Relaxed surfaces of GdNbO4 (I41/a)

Miller indices refer to the conventional cell with roughly a = 5.2 Å, c = 11.1 Å. A slab's termination, or an adsorbate's site, needn't be the most stable one. Unless it was free, the lattice is the bulk crystal's, which may come from another functional.

A (001) slab (4 Gd, 4 Nb and 16 O atoms), relaxed in r2SCAN:
24
Lattice="5.2497 0 0 0 5.2497 0 0 0 25.7086" pbc="T T F"
O 1.631 2.771 7.773
O 3.619 5.104 7.773
Gd 0 1.312 8.712
Nb 2.625 3.937 8.766
O 3.985 2.907 9.649
O 1.265 4.968 9.649
O 3.897 0.33 10.484
O 1.353 2.295 10.484
Nb 2.625 1.312 11.453
Gd 0 3.937 11.457
O 1.706 0.019 12.441
O 3.544 2.606 12.441
O 4.331 0.019 13.268
O 0.919 2.605 13.268
Nb 0 1.312 14.256
Gd 2.625 3.937 14.252
O 1.272 0.33 15.225
O 3.978 2.295 15.225
O 1.36 2.906 16.06
O 3.89 4.968 16.06
Nb 0 3.937 16.943
Gd 2.625 1.312 16.997
O 4.255 2.771 17.936
O 0.994 5.104 17.936

A (114) slab (10 Gd, 10 Nb and 40 O atoms), relaxed in r2SCAN:
60
Lattice="7.4242 0 0 3.7121 9.28 0 0 0 28.8611" pbc="T T F"
O 3.042 4.792 8.108
Nb 4.272 4.725 9.436
Gd 8.413 4.803 9.433
O 6.12 5.482 9.445
O 4.492 2.944 9.712
O 4.151 7.405 9.665
O 8.472 7.176 9.772
O 8.268 2.577 9.891
O 6.267 0.466 10.547
Gd 6.294 7.62 10.456
O 2.858 5.195 10.634
Nb 10.048 7.917 10.575
O 1.406 0.02 11.612
Nb 0.895 1.836 11.552
Gd 4.724 1.831 11.671
O 7.913 4.627 11.757
O 4.908 4.154 12.122
O 7.963 8.756 12.076
O 2.473 2.603 12.216
O 10.345 7.335 12.362
O 6.081 6.733 12.455
O 6.782 2.223 12.643
Gd 2.728 4.927 12.819
Nb 6.435 4.907 12.838
Gd 4.634 8.124 13.81
Nb 8.365 8.098 13.784
O 8.502 6.217 13.969
O 4.329 1.616 14.086
O 4.421 5.787 14.288
O 1.233 1.098 14.379
O 9.899 8.919 14.483
O 6.71 4.231 14.574
O 6.803 8.401 14.775
O 2.629 3.8 14.893
Nb 2.767 1.919 15.077
Gd 6.498 1.893 15.051
Nb 4.697 5.111 16.024
Gd 8.403 5.09 16.043
O 4.349 7.793 16.219
O 5.05 3.284 16.406
O 8.21 2.683 16.5
O 8.658 7.414 16.646
O 6.224 5.863 16.74
O 3.168 1.261 16.785
O 3.218 5.389 17.105
O 6.013 0.718 17.25
Gd 6.408 8.186 17.19
Nb 10.236 8.181 17.309
O 8.273 4.823 18.228
O 1.152 0.271 18.315
Nb 1.083 2.1 18.287
Gd 4.837 2.397 18.405
O 10.287 7.44 18.971
O 2.659 2.841 19.09
O 6.98 2.612 19.196
O 6.639 7.074 19.15
O 5.011 4.535 19.417
Gd 2.718 5.215 19.428
Nb 6.859 5.293 19.425
O 8.088 5.225 20.754

A (112) slab (8 Gd, 8 Nb and 32 O atoms), relaxed in r2SCAN:
48
Lattice="6.6917 0 0 0 7.4242 0 0 0 28.3459" pbc="T T F"
O 4.781 2.706 7.788
O 0.993 3.104 8.847
O 3.387 4.954 8.914
O 0.714 6.267 9.061
Nb 5.017 2.769 9.491
Nb 1.677 4.682 9.529
Gd 1.506 1.02 9.657
Gd 5.077 6.356 9.665
O 5.93 1.104 9.842
O 3.333 2.337 10.284
O 5.759 4.393 10.331
O 3.007 6.886 10.757
O 1.691 4.445 11.417
O 1.229 1.251 11.875
O 5.621 6.742 11.859
O 5.324 2.503 12.344
Nb 6.238 0.911 12.646
Gd 2.983 2.793 12.596
Gd 6.337 4.62 12.628
Nb 2.944 6.485 12.595
O 3.942 4.941 12.929
O 3.636 0.621 13.384
O 1.255 6.266 13.378
O 0.984 3.063 13.863
O 6.221 0.648 14.484
O 3.569 3.091 14.962
O 5.951 4.87 14.968
O 3.263 6.195 15.416
Nb 0.967 2.801 15.7
Gd 0.868 6.516 15.718
Gd 4.223 0.919 15.751
Nb 4.261 4.651 15.752
O 1.882 1.209 16.003
O 5.977 2.461 16.472
O 1.584 4.394 16.488
O 5.514 6.691 16.93
O 4.199 4.25 17.589
O 1.446 6.743 18.015
O 3.872 1.374 18.063
O 1.276 2.608 18.505
Gd 5.7 2.691 18.69
Gd 2.127 4.78 18.682
Nb 5.528 6.454 18.817
Nb 2.188 0.943 18.857
O 6.491 4.869 19.285
O 3.818 6.183 19.432
O 6.213 0.607 19.499
O 2.424 1.005 20.56

A (213) slab (12 Gd, 12 Nb and 48 O atoms), relaxed in r2SCAN:
72
Lattice="6.6917 0 0 2.0592 11.5567 0 0 0 29.214" pbc="T T F"
O 4.969 2.859 7.81
O 1.105 3.218 8.872
Gd 1.737 1.029 9.169
O 3.379 5.078 9.292
Nb 5.223 2.53 9.481
O 4.75 10.55 9.548
O 6.254 0.938 9.574
O 7.384 6.217 9.839
Nb 1.726 4.607 9.911
O 3.472 2.034 10.122
Gd 5.071 6.103 10.433
O 5.798 4.035 10.61
O 7.526 10.253 10.86
Gd 1.454 8.09 11.027
O 5.816 8.234 10.999
O 1.408 0.529 11.343
Nb 5.019 9.946 11.251
O 2.998 6.349 11.623
O 1.77 3.876 11.678
Nb 6.308 0.062 11.798
O 3.334 9.318 11.843
O 5.409 1.682 12.088
Gd 3.065 1.893 12.426
O 5.68 5.983 12.644
O 5.67 11.156 12.583
Gd 6.369 3.677 12.871
O 3.996 3.922 13.246
O 7.907 7.792 13.201
Nb 2.91 5.434 13.277
O 8.39 10.922 13.568
O 1.073 1.915 13.657
Nb 6.253 7.213 13.933
O 1.236 5.054 14.035
O 5.286 8.798 13.982
Gd 2.948 9.029 14.365
O 3.576 6.72 14.465
O 3.628 1.533 14.748
Gd 6.314 10.782 14.85
O 5.969 3.199 15.178
O 3.976 11.013 15.232
Nb 0.95 1.041 15.28
O 6.131 6.338 15.556
O 7.565 8.889 15.646
Nb 4.294 2.819 15.936
O 5.988 0.461 16.013
O 3.209 4.331 15.967
Gd 0.835 4.576 16.342
O 1.524 2.27 16.569
O 3.593 8.654 16.63
Gd 4.14 6.361 16.787
O 1.796 6.571 17.125
Nb 7.588 8.192 17.416
O 5.929 10.493 17.369
O 5.435 4.377 17.535
O 4.206 1.905 17.591
O 5.797 7.725 17.87
Nb 4.244 9.865 17.963
O 1.387 0.02 18.215
Gd 5.75 0.164 18.187
O 1.738 9.558 18.353
O 1.406 4.219 18.603
Gd 2.133 2.15 18.78
O 3.733 6.219 19.091
Nb 5.478 3.648 19.303
O 6.511 2.037 19.374
O 7.642 7.316 19.639
Nb 1.982 5.724 19.732
O 4.513 9.26 19.665
O 3.825 3.177 19.922
Gd 5.467 7.224 20.044
O 6.099 5.036 20.341
O 2.236 5.395 21.404

A (001) slab (6 Gd, 6 Nb and 24 O atoms), relaxed in r2SCAN with the first 16 atoms held:
36
Lattice="5.2497 0 0 0 5.2497 0 0 0 31.2762" pbc="T T F"
O 1.715 0.01 12.451
O 3.535 2.615 12.451
O 4.34 0.01 13.258
O 0.91 2.615 13.258
Nb 0 1.312 14.246
Gd 2.625 3.937 14.246
O 1.302 0.402 15.235
O 3.947 2.222 15.235
O 1.302 3.027 16.042
O 3.947 4.847 16.042
Gd 2.625 1.312 17.03
Nb 0 3.937 17.03
O 4.34 2.635 18.019
O 0.91 5.24 18.019
O 1.715 2.635 18.825
O 3.535 5.24 18.825
O 1.631 2.769 7.775
O 3.619 5.105 7.775
Gd 0 1.312 8.714
Nb 2.625 3.937 8.768
O 3.986 2.91 9.651
O 1.264 4.964 9.651
O 3.895 0.336 10.488
O 1.355 2.289 10.488
Nb 2.625 1.312 11.463
Gd 0 3.937 11.458
Gd 0 1.312 19.818
Nb 2.625 3.937 19.814
O 3.895 2.961 20.789
O 1.355 4.914 20.789
O 3.986 0.285 21.626
O 1.264 2.34 21.626
Nb 2.625 1.312 22.508
Gd 0 3.937 22.562
O 1.631 0.145 23.501
O 3.619 2.48 23.501
